Relaxed surfaces of Lu2NiGeF2 (P3m1)

Miller indices refer to the conventional cell with roughly a = 3.9 Å, c = 7.0 Å. A slab's termination, or an adsorbate's site, needn't be the most stable one. Unless it was free, the lattice is the bulk crystal's, which may come from another functional.

A (0001) slab (8 F, 4 Ge, 8 Lu and 4 Ni atoms), relaxed in r2SCAN with the first 10 atoms held:
24
Lattice="4.0184 0 0 0 6.9601 0 0 0 29.36" pbc="T T F"
Ni 0 0 12.252
Ni 2.009 3.48 12.252
Lu 0 2.32 13.568
Lu 2.009 5.8 13.568
F 0 0 14.68
F 2.009 3.48 14.68
F 0 2.32 16.003
F 2.009 5.8 16.003
Lu 0 0 16.897
Lu 2.009 3.48 16.897
F 0 1.744 8.943
F 0 4.3 8.852
F 2.009 5.901 9.171
Lu 2.009 3.522 9.73
Lu 0 6.735 9.783
Ge 2.009 1.168 11.744
Ge 0 4.626 11.91
Ge 2.009 1.127 18.792
Ge 0 4.671 18.752
Ni 2.009 3.462 19.275
Ni 0 0.004 19.567
Lu 0 2.398 20.655
Lu 2.009 5.706 20.7
F 2.009 3.553 21.687

A (0001) slab (4 F, 2 Ge, 4 Lu and 2 Ni atoms), relaxed in r2SCAN with the first 4 atoms held:
12
Lattice="4.0184 0 0 -2.0092 3.48 0 0 0 28.0365" pbc="T T F"
Lu 0 2.32 12.245
F 0 0 13.356
F 0 2.32 14.68
Lu 0 0 15.574
F 0 2.32 7.784
Lu 0 0 8.548
Ge 2.009 1.16 10.437
Ni 0 0 10.92
Ge 2.009 1.16 17.45
Ni 0 0 17.998
Lu 0 2.32 19.301
F 0 0 20.371

A (10-12) slab (10 F, 5 Ge, 10 Lu and 5 Ni atoms), relaxed in r2SCAN with the first 10 atoms held:
30
Lattice="4.0184 0 0 0 9.9139 0 0 0 26.848" pbc="T T F"
Ni 2.009 9.279 11.793
Lu 0 5.117 12.576
F 2.009 3.666 12.775
Ge 2.009 7.282 13.082
F 2.009 1.095 13.498
Lu 0 9.403 13.544
Ni 0 6.836 14.272
Lu 2.009 2.674 15.055
F 0 1.223 15.253
Ge 0 4.839 15.56
F 2.009 9.315 7.859
Lu 0 0.613 7.991
Ge 2.009 2.715 8.345
F 0 7.485 8.511
Lu 0 4.837 8.772
F 2.009 5.869 8.856
Lu 2.009 7.946 9.6
Ni 0 2.471 9.711
F 0 6.016 10.605
Ge 0 0.018 10.723
Lu 2.009 2.065 11.263
F 0 8.607 15.854
Lu 2.009 7.005 15.986
Ni 2.009 4.386 16.788
Lu 0 0.303 17.333
F 2.009 8.819 17.451
Ge 2.009 2.309 18.082
Lu 0 4.539 18.586
Ni 0 1.978 19.21
F 2.009 5.405 19.255
